Relaxed structures from a DFT study of P in place of N at the 180° domain wall on (21-30) in wurtzite AlN

They can include metastable forms and reference structures, such as a clean host or a free molecule. Learned potentials proposed many of the starting structures, and made any amorphous part.

The defect with the wall at one place (Al108N107P), relaxed in r2SCAN+rVV10:
216
Lattice="9.9454 0 0 0 8.2116 0 -0.0002 2.931 27.5021" pbc="T T T"
N 2.643 0.245 0.376
N 7.616 0.246 0.377
Al 4.556 0.256 0.382
Al 9.529 0.257 0.382
N 0.157 1.986 0.713
Al 2.071 1.974 0.717
N 5.128 1.986 0.715
Al 7.042 1.974 0.717
N 2.639 5.532 1.396
Al 4.558 5.533 1.403
N 7.612 5.532 1.396
Al 9.531 5.534 1.402
N 0.171 7.281 1.704
Al 2.055 7.276 1.698
N 5.142 7.281 1.707
Al 7.027 7.276 1.698
N 2.654 2.595 2.385
Al 4.542 2.592 2.38
N 7.626 2.595 2.385
Al 9.515 2.593 2.377
N 0.168 4.344 2.72
Al 2.058 4.349 2.716
N 5.14 4.344 2.722
Al 7.03 4.349 2.715
N 2.649 7.872 3.392
Al 4.544 7.873 3.397
N 7.621 7.872 3.391
Al 9.517 7.873 3.391
N 0.163 1.417 3.728
Al 2.06 1.416 3.733
N 5.135 1.417 3.733
Al 7.032 1.416 3.733
N 2.649 4.935 4.41
Al 4.544 4.934 4.412
N 7.622 4.935 4.409
Al 9.518 4.934 4.408
N 0.164 6.694 4.731
Al 2.061 6.695 4.74
N 5.135 6.693 4.741
Al 7.032 6.695 4.738
N 2.65 2.004 5.422
Al 4.546 2.002 5.423
N 7.622 2.004 5.421
Al 9.518 2.004 5.415
N 0.163 3.758 5.753
Al 2.06 3.761 5.76
N 5.135 3.76 5.76
Al 7.032 3.761 5.757
N 2.65 7.284 6.431
Al 4.545 7.282 6.431
N 7.621 7.284 6.427
Al 9.518 7.285 6.414
N 0.163 0.83 6.762
Al 2.061 0.83 6.772
N 5.135 0.827 6.774
Al 7.031 0.829 6.77
N 7.621 4.347 7.448
Al 9.519 4.346 7.441
N 2.649 4.346 7.452
Al 4.545 4.346 7.45
N 0.167 6.104 7.746
Al 2.063 6.107 7.779
N 5.134 6.106 7.779
Al 7.028 6.106 7.773
Al 9.518 1.422 8.449
N 2.65 1.418 8.464
Al 4.546 1.414 8.466
N 7.62 1.415 8.461
N 0.161 3.177 8.796
Al 2.057 3.176 8.806
N 5.135 3.172 8.802
Al 7.034 3.174 8.8
Al 9.521 6.699 9.412
N 2.65 6.694 9.47
Al 4.541 6.692 9.47
N 7.623 6.693 9.459
N 0.165 8.444 9.78
N 5.133 8.447 9.818
Al 7.028 8.447 9.808
Al 2.064 8.452 9.813
N 2.639 3.762 10.503
Al 4.536 3.758 10.492
N 7.629 3.759 10.494
Al 9.527 3.771 10.495
N 0.166 5.548 10.759
Al 2.072 5.53 10.841
N 5.14 5.512 10.808
Al 7.017 5.513 10.799
N 2.647 9.034 11.51
Al 4.537 9.035 11.512
N 7.625 9.03 11.499
Al 9.525 9.039 11.454
N 0.167 2.549 11.806
N 5.138 2.579 11.829
Al 7.014 2.572 11.82
Al 2.07 2.585 11.865
Al 9.422 6.254 12.343
N 2.75 6.13 12.498
Al 4.629 6.123 12.511
N 7.55 6.127 12.493
N 0.16 7.918 12.836
Al 2.068 7.85 12.866
N 5.138 7.893 12.887
Al 7.015 7.885 12.872
Al 9.422 2.903 13.512
N 2.748 3.12 13.548
N 7.555 3.1 13.544
Al 4.623 3.13 13.555
P 0.195 4.921 13.922
Al 2.41 4.931 13.903
N 5.16 4.922 13.896
Al 7.093 4.916 13.906
N 2.635 8.431 14.58
Al 4.52 8.446 14.592
N 7.637 8.412 14.578
Al 9.527 8.381 14.597
N 0.148 1.903 14.918
Al 7.028 1.94 14.908
Al 2.072 1.985 14.883
N 5.127 1.964 14.917
Al 4.662 5.544 15.618
N 2.768 5.559 15.617
N 7.515 5.518 15.66
Al 9.409 5.622 15.847
Al 2.079 7.248 15.933
N 5.131 7.306 15.938
Al 7.017 7.282 15.938
N 0.153 7.302 16.006
N 7.14 2.544 16.684
Al 0.239 2.605 16.678
N 2.162 2.604 16.667
Al 5.229 2.571 16.692
Al 2.781 4.324 17.021
N 4.704 4.309 17.043
Al 7.643 4.274 17.077
N 9.557 4.301 17.126
N 2.191 7.88 17.713
Al 5.219 7.878 17.726
N 7.144 7.867 17.721
Al 0.28 7.905 17.759
Al 2.751 9.633 18.007
N 4.636 9.625 18.031
Al 7.739 9.605 18.027
N 9.623 9.64 18.04
Al 0.271 4.926 18.74
N 2.165 4.934 18.693
Al 5.24 4.93 18.721
N 7.119 4.932 18.741
Al 2.757 6.694 19.035
N 4.645 6.685 19.046
Al 7.727 6.688 19.045
N 9.623 6.689 19.054
Al 0.269 10.223 19.731
N 2.164 10.217 19.712
Al 5.239 10.215 19.722
N 7.137 10.212 19.718
Al 2.752 3.759 20.056
N 4.645 3.756 20.066
Al 7.728 3.755 20.076
N 9.624 3.76 20.089
Al 0.268 7.279 20.745
N 2.164 7.278 20.732
Al 5.241 7.277 20.736
N 7.137 7.278 20.738
Al 2.752 9.039 21.063
N 4.65 9.036 21.068
Al 7.725 9.037 21.07
N 9.623 9.038 21.073
N 2.164 4.349 21.748
Al 0.269 4.347 21.766
Al 5.238 4.345 21.752
N 7.134 4.346 21.758
Al 2.754 6.107 22.084
N 4.65 6.104 22.085
Al 7.725 6.104 22.088
N 9.622 6.105 22.092
Al 0.266 9.625 22.765
N 2.164 9.626 22.758
Al 5.238 9.624 22.761
N 7.136 9.626 22.762
Al 2.755 3.173 23.094
N 4.649 3.171 23.099
Al 7.727 3.172 23.101
N 9.623 3.171 23.107
Al 0.268 6.694 23.777
N 2.164 6.691 23.774
Al 5.24 6.692 23.773
N 7.136 6.691 23.777
Al 2.755 8.448 24.105
N 4.651 8.449 24.111
Al 7.728 8.447 24.108
N 9.623 8.449 24.114
Al 0.27 3.758 24.796
N 2.16 3.764 24.784
Al 5.241 3.758 24.791
N 7.131 3.764 24.788
Al 2.757 5.516 25.126
N 4.646 5.513 25.122
Al 7.729 5.516 25.128
N 9.619 5.513 25.124
Al 0.272 9.044 25.808
N 2.157 9.039 25.797
Al 5.244 9.044 25.806
N 7.129 9.038 25.799
Al 2.742 10.786 26.102
N 4.66 10.787 26.111
Al 7.713 10.785 26.104
N 9.633 10.787 26.113
Al 0.257 6.135 26.79
N 2.171 6.122 26.792
Al 5.229 6.134 26.789
N 7.143 6.122 26.793
Al 2.743 7.852 27.123
N 4.656 7.863 27.129
Al 7.715 7.852 27.124
N 9.629 7.863 27.129

The defect with the wall at one place (Al108N107P), relaxed in r2SCAN+rVV10:
216
Lattice="9.9454 0 0 0 8.2116 0 -0.0002 2.931 27.5021" pbc="T T T"
N 2.645 0.246 0.377
N 7.616 0.246 0.376
Al 4.558 0.257 0.382
Al 9.53 0.257 0.381
N 0.157 1.986 0.713
Al 2.071 1.974 0.717
N 5.129 1.987 0.714
Al 7.043 1.974 0.716
N 2.64 5.532 1.396
Al 4.559 5.534 1.403
N 7.612 5.532 1.395
Al 9.532 5.534 1.402
N 0.171 7.282 1.703
Al 2.056 7.276 1.698
N 5.143 7.282 1.707
Al 7.027 7.276 1.697
N 2.654 2.595 2.385
Al 4.543 2.592 2.38
N 7.626 2.595 2.384
Al 9.515 2.593 2.377
N 0.168 4.344 2.72
Al 2.058 4.349 2.716
N 5.14 4.344 2.723
Al 7.03 4.35 2.715
N 2.649 7.871 3.392
Al 4.543 7.872 3.397
N 7.621 7.872 3.391
Al 9.516 7.873 3.391
N 0.163 1.417 3.727
Al 2.059 1.416 3.733
N 5.135 1.417 3.733
Al 7.031 1.416 3.732
N 2.648 4.934 4.411
Al 4.544 4.934 4.413
N 7.621 4.935 4.409
Al 9.517 4.934 4.408
N 0.163 6.694 4.731
Al 2.06 6.695 4.74
N 5.134 6.693 4.742
Al 7.031 6.695 4.738
N 2.648 2.003 5.423
Al 4.544 2.002 5.423
N 7.62 2.003 5.42
Al 9.517 2.003 5.415
N 0.162 3.758 5.753
Al 2.059 3.76 5.761
N 5.134 3.76 5.761
Al 7.03 3.761 5.757
N 2.648 7.283 6.432
Al 4.543 7.281 6.432
N 7.619 7.283 6.427
Al 9.517 7.285 6.414
N 0.161 0.829 6.762
Al 2.059 0.829 6.773
N 5.133 0.827 6.774
Al 7.029 0.829 6.769
N 7.619 4.347 7.448
Al 9.517 4.345 7.441
N 2.647 4.345 7.453
Al 4.543 4.345 7.451
N 0.165 6.104 7.745
Al 2.06 6.106 7.78
N 5.131 6.105 7.78
Al 7.026 6.106 7.773
Al 9.515 1.422 8.449
N 2.647 1.417 8.465
Al 4.543 1.414 8.466
N 7.617 1.415 8.461
N 0.158 3.177 8.797
Al 2.054 3.175 8.808
N 5.132 3.172 8.804
Al 7.031 3.174 8.801
Al 9.517 6.699 9.412
N 2.647 6.692 9.472
Al 4.538 6.691 9.471
N 7.62 6.693 9.459
N 0.162 8.443 9.779
Al 2.061 8.45 9.813
N 5.13 8.447 9.818
Al 7.024 8.447 9.807
N 2.635 3.76 10.506
Al 4.532 3.757 10.494
N 7.625 3.76 10.495
Al 9.524 3.77 10.496
N 0.162 5.548 10.758
Al 2.068 5.528 10.844
N 5.134 5.511 10.812
Al 7.011 5.513 10.8
N 2.643 9.03 11.51
Al 4.533 9.034 11.51
N 7.622 9.031 11.496
Al 9.521 9.038 11.453
N 0.164 2.547 11.807
N 5.134 2.577 11.83
Al 7.012 2.571 11.823
Al 2.068 2.581 11.869
Al 9.416 6.253 12.342
N 2.743 6.125 12.505
Al 4.624 6.121 12.518
N 7.542 6.131 12.493
N 0.156 7.919 12.836
Al 2.064 7.849 12.867
N 5.134 7.895 12.886
Al 7.012 7.892 12.872
Al 9.42 2.904 13.51
N 7.544 3.096 13.546
N 2.743 3.107 13.553
Al 4.624 3.13 13.554
P 0.178 4.928 13.929
Al 2.399 4.919 13.904
N 5.147 4.926 13.909
Al 7.092 4.918 13.901
N 2.632 8.423 14.58
Al 4.522 8.438 14.59
N 7.629 8.422 14.577
Al 9.523 8.37 14.596
N 0.162 1.903 14.936
Al 2.057 1.981 14.914
N 5.137 1.969 14.946
Al 7.013 1.956 14.948
Al 4.612 5.524 15.65
N 2.744 5.52 15.658
N 7.545 5.518 15.666
Al 9.4 5.587 15.895
Al 2.073 7.245 15.93
N 5.12 7.29 15.932
Al 7.015 7.283 15.925
N 0.142 7.291 16.005
N 2.621 2.592 16.598
Al 4.537 2.603 16.602
N 7.624 2.584 16.598
Al 9.542 2.599 16.596
Al 2.071 4.335 16.948
N 0.148 4.32 17.044
N 5.126 4.316 16.975
Al 7.017 4.293 16.972
N 2.187 7.867 17.712
Al 5.223 7.887 17.714
N 7.141 7.87 17.707
Al 0.281 7.906 17.752
Al 2.738 9.602 18.046
N 4.651 9.616 18.045
Al 7.727 9.596 18.048
N 9.636 9.625 18.061
N 2.193 4.942 18.737
Al 5.225 4.941 18.745
N 7.148 4.936 18.734
Al 0.281 4.938 18.791
Al 2.77 6.688 19.036
N 4.654 6.694 19.042
Al 7.731 6.686 19.033
N 9.622 6.692 19.052
Al 0.273 10.224 19.726
N 2.163 10.22 19.721
Al 5.246 10.216 19.712
N 7.137 10.218 19.716
Al 2.765 3.76 20.059
N 4.652 3.753 20.066
Al 7.731 3.761 20.059
N 9.621 3.755 20.091
Al 0.272 7.286 20.745
N 2.169 7.283 20.731
Al 5.247 7.284 20.735
N 7.143 7.282 20.73
Al 2.758 9.04 21.07
N 4.655 9.041 21.068
Al 7.73 9.04 21.069
N 9.627 9.042 21.075
Al 0.273 4.346 21.769
N 2.169 4.348 21.751
Al 5.245 4.346 21.753
N 7.139 4.347 21.751
Al 2.757 6.107 22.081
N 4.655 6.106 22.08
Al 7.729 6.106 22.082
N 9.627 6.106 22.088
Al 0.269 9.627 22.766
N 2.168 9.628 22.762
Al 5.242 9.626 22.761
N 7.14 9.628 22.76
Al 2.759 3.174 23.097
N 4.654 3.173 23.099
Al 7.73 3.174 23.097
N 9.625 3.172 23.108
Al 0.271 6.695 23.775
N 2.167 6.692 23.773
Al 5.243 6.694 23.77
N 7.139 6.692 23.772
Al 2.759 8.448 24.106
N 4.654 8.45 24.11
Al 7.731 8.448 24.106
N 9.626 8.45 24.113
Al 0.272 3.759 24.797
N 2.162 3.765 24.786
Al 5.244 3.759 24.791
N 7.134 3.765 24.785
Al 2.76 5.517 25.126
N 4.649 5.515 25.12
Al 7.732 5.517 25.126
N 9.621 5.515 25.122
Al 0.274 9.045 25.808
N 2.159 9.039 25.798
Al 5.247 9.044 25.806
N 7.132 9.039 25.797
Al 2.744 10.786 26.103
N 4.662 10.788 26.111
Al 7.715 10.786 26.102
N 9.634 10.788 26.112
Al 0.259 6.136 26.789
N 2.173 6.123 26.792
Al 5.231 6.135 26.788
N 7.145 6.123 26.791
Al 2.745 7.853 27.124
N 4.658 7.864 27.129
Al 7.717 7.853 27.123
N 9.63 7.864 27.129
